Relaxed surfaces of BaLiAlAs2 (Fddd)

Miller indices refer to the conventional cell with roughly a = 8.4 Å, b = 8.4 Å, c = 26.8 Å. A slab's termination, or an adsorbate's site, needn't be the most stable one. Unless it was free, the lattice is the bulk crystal's, which may come from another functional.

A (001) slab (4 Al, 8 As, 4 Ba and 4 Li atoms), relaxed in r2SCAN:
20
Lattice="5.9308 0 0 -0.0031 5.9308 0 0 0 29.214" pbc="T T F"
Ba 1.492 0.108 8.56
As 1.491 3.078 9.816
As 4.454 5.829 9.792
Al 3.015 4.397 11.242
Al 5.892 4.395 11.239
Li 3.029 1.519 11.282
Li 5.88 1.518 11.282
As 1.486 5.816 12.634
As 4.456 3.068 12.766
Ba 1.496 2.977 14.585
Ba 4.433 5.916 14.629
As 4.344 2.956 16.448
As 1.595 5.925 16.58
Li 5.895 1.532 17.932
Li 5.892 4.383 17.932
Al 3.018 1.519 17.975
Al 3.014 4.396 17.972
As 1.583 2.957 19.422
As 4.332 5.921 19.398
Ba 1.371 5.922 20.655

A (001) slab (4 Al, 8 As, 4 Ba and 4 Li atoms), relaxed in r2SCAN with the first 8 atoms held:
20
Lattice="5.9308 0 0 -0.0031 5.9308 0 0 0 27.3128" pbc="T T F"
Ba 4.459 2.978 12.706
Ba 1.467 5.918 12.706
As 1.484 3.073 14.607
As 4.442 5.823 14.607
Li -0.001 1.483 16.058
Li 2.965 1.483 16.061
Al -0.002 4.448 16.056
Al 2.963 4.448 16.063
As 4.547 2.971 8.358
As 1.379 5.925 8.358
Al -0.001 1.483 9.615
Li 2.965 1.483 9.555
Al -0.002 4.448 9.629
Li 2.963 4.448 9.57
As 4.493 0.008 11.165
As 1.436 2.958 11.165
As 4.448 3.02 17.604
As 1.478 5.876 17.604
Ba 4.446 0.022 18.977
Ba 1.483 2.943 18.977

A (013) slab (16 Al, 32 As, 16 Ba and 16 Li atoms), relaxed in r2SCAN:
80
Lattice="8.3852 0 0 0 18.393 0 0 0 26.5119" pbc="T T F"
Li 3.2 5.252 7.826
Li 5.185 14.448 7.826
Al 7.222 5.318 8.185
Al 1.164 14.514 8.185
As 7.362 2.888 8.326
As 1.023 12.085 8.326
As 3.07 2.689 8.488
As 5.315 11.886 8.488
As 0.968 6.307 8.735
As 5.27 6.561 8.715
As 7.417 15.504 8.735
As 3.116 15.758 8.715
Ba 5.182 0.185 8.821
Ba 3.204 9.382 8.821
Ba 1.028 0.067 8.91
Ba 7.357 9.263 8.91
Al 1.047 3.836 9.308
Al 7.338 13.033 9.308
Li 5.174 3.912 9.396
Li 3.212 13.109 9.396
Li 7.316 2.528 10.947
Li 1.07 11.724 10.947
Al 3.136 2.483 10.954
Al 5.249 11.679 10.954
As 3.227 0.029 11.494
As 1.148 9.133 11.534
As 5.158 9.225 11.494
As 7.238 18.329 11.534
Ba 3.128 6.324 11.61
Ba 5.258 15.52 11.61
As 1.117 3.604 11.845
Ba 7.326 6.283 11.752
As 7.269 12.8 11.845
Ba 1.059 15.48 11.752
As 5.157 3.49 12.028
As 3.229 12.687 12.028
Li 1.036 1.077 12.49
Al 5.236 1.073 12.52
Al 3.15 10.27 12.52
Li 7.35 10.273 12.49
Al 1.043 8.771 13.992
Li 5.228 8.768 14.022
Li 3.157 17.964 14.022
Al 7.342 17.968 13.992
As 0.964 6.354 14.483
As 7.421 15.55 14.483
As 5.309 6.241 14.667
As 3.076 15.437 14.667
Ba 3.133 3.561 14.76
Ba 5.252 12.758 14.76
Ba 7.32 3.521 14.901
Ba 1.065 12.717 14.901
As 0.966 0.619 15.018
As 5.34 0.712 14.978
As 7.419 9.816 15.018
As 3.045 9.908 14.978
Li 3.123 7.317 15.565
Al 7.328 7.362 15.558
Li 5.262 16.513 15.565
Al 1.057 16.558 15.558
Li 0.981 5.932 17.116
Li 7.404 15.129 17.116
Al 5.24 6.008 17.204
Al 3.145 15.204 17.204
Ba 3.165 0.581 17.601
Ba 5.221 9.778 17.601
Ba 7.396 0.463 17.691
Ba 0.989 9.659 17.691
As 1.077 3.283 17.797
As 5.161 3.537 17.777
As 7.308 12.48 17.797
As 3.225 12.734 17.777
As 7.263 7.155 18.024
As 1.122 16.352 18.024
As 3.169 6.956 18.186
As 5.216 16.153 18.186
Al 3.029 4.527 18.327
Al 5.356 13.723 18.327
Li 7.393 4.593 18.686
Li 0.993 13.789 18.686

A (103) slab (16 Al, 32 As, 16 Ba and 16 Li atoms), relaxed in r2SCAN:
80
Lattice="8.3896 0 0 0 18.3885 0 0 0 26.5067" pbc="T T F"
Li 5.183 1.211 7.83
Li 7.401 10.406 7.83
Al 1.161 1.278 8.188
Al 3.034 10.473 8.188
As 3.171 8.041 8.332
As 1.024 17.235 8.332
As 7.269 7.843 8.484
As 5.315 17.037 8.484
As 7.419 2.275 8.723
As 3.115 2.513 8.72
As 5.166 11.469 8.723
As 1.08 11.707 8.72
Ba 1.025 5.255 8.826
Ba 3.17 14.449 8.826
Ba 5.158 5.324 8.891
Ba 7.427 14.518 8.891
Al 5.249 9.005 9.304
Al 7.335 18.199 9.304
Li 0.977 9.061 9.4
Li 3.218 18.255 9.4
Al 7.323 7.633 10.945
Al 5.261 16.827 10.945
Li 3.113 7.703 10.953
Li 1.081 16.898 10.953
As 7.397 5.163 11.461
As 5.187 14.357 11.461
As 3.063 5.124 11.558
As 1.132 14.318 11.558
Ba 1.062 2.32 11.705
Ba 5.254 2.26 11.684
Ba 3.133 11.514 11.705
Ba 7.331 11.454 11.684
As 5.309 8.768 11.839
As 7.275 17.962 11.839
As 0.942 8.634 12.044
As 3.253 17.829 12.044
Al 1.028 6.21 12.501
Li 5.241 6.249 12.504
Al 3.167 15.404 12.501
Li 7.343 15.443 12.504
Li 7.343 4.719 14.003
Al 3.167 4.757 14.005
Li 5.241 13.913 14.003
Al 1.028 13.952 14.005
As 3.253 2.333 14.462
As 0.942 11.527 14.462
As 7.275 2.199 14.668
As 5.309 11.393 14.668
Ba 3.133 8.647 14.802
Ba 7.331 8.707 14.822
Ba 1.062 17.841 14.802
Ba 5.254 17.901 14.822
As 1.132 5.843 14.949
As 3.063 15.038 14.949
As 5.187 5.804 15.045
As 7.397 14.998 15.045
Li 1.081 3.264 15.554
Al 5.261 3.334 15.562
Li 3.113 12.458 15.554
Al 7.323 12.529 15.562
Li 3.218 1.906 17.107
Li 0.977 11.101 17.107
Al 7.335 1.962 17.203
Al 5.249 11.157 17.203
Ba 7.427 5.643 17.616
Ba 5.158 14.837 17.616
Ba 3.17 5.713 17.681
Ba 1.025 14.907 17.681
As 1.08 8.455 17.787
As 5.166 8.693 17.784
As 3.115 17.649 17.787
As 7.419 17.887 17.784
As 5.315 3.125 18.023
As 7.269 12.319 18.023
As 1.024 2.927 18.174
As 3.171 12.121 18.174
Al 1.161 0.495 18.319
Al 3.034 9.689 18.319
Li 5.183 0.562 18.677
Li 7.401 9.756 18.677

A (102) slab (12 Al, 24 As, 12 Ba and 12 Li atoms), relaxed in r2SCAN:
60
Lattice="8.3896 0 0 4.1948 15.8192 0 0 0 26.4672" pbc="T T F"
Li 7.384 11.678 7.976
Ba 11.507 15.351 8.121
Al 11.421 11.667 8.35
As 5.12 12.82 8.646
As 9.492 12.973 8.631
As 3.194 9.352 8.982
As 7.269 9.342 9.147
Li 5.169 2.996 9.603
Al 1.148 3.109 9.841
Al 5.236 10.577 9.752
Li 9.377 10.649 9.824
Ba 9.431 7.003 9.937
Ba 5.213 6.959 10.023
As 7.394 4.157 10.141
As 3.107 4.357 10.179
As 1.012 0.737 10.349
As 5.361 0.572 10.546
Li 3.212 1.87 11.224
Al 7.347 1.857 11.215
Ba 7.332 13.717 11.175
Ba 11.498 13.538 11.518
Li 3.145 9.647 11.617
Al 7.338 9.641 11.614
As 5.325 10.922 12.257
As 9.35 10.813 12.469
As 7.431 7.344 12.636
As 3.114 7.265 12.753
Li 1.071 0.709 12.999
Al 5.273 0.732 13.017
Ba 9.435 4.664 13.18
Ba 5.25 4.621 13.289
Li 5.269 8.575 13.468
Al 9.471 8.551 13.45
As 7.304 2.017 13.714
As 3.231 1.938 13.829
As 9.358 14.291 14
As 5.328 14.179 14.211
Ba 3.101 11.578 14.943
Al 7.339 15.461 14.853
Li 11.535 15.456 14.852
Li 7.413 7.413 15.243
Al 3.159 7.424 15.252
Ba 7.327 11.385 15.295
As 9.561 8.708 15.921
As 5.21 8.545 16.119
As 7.314 4.927 16.285
As 3.216 5.123 16.328
Ba 1.016 2.321 16.442
Ba 5.23 2.285 16.531
Al 5.354 6.175 16.629
Li 9.378 14.455 16.644
Al 5.236 14.527 16.716
Li 9.376 6.284 16.864
As 7.269 15.761 17.319
As 11.582 15.752 17.487
As 9.494 12.129 17.834
As 5.12 12.284 17.822
Al 11.421 13.437 18.118
Ba 3.124 9.753 18.341
Li 7.385 13.425 18.492
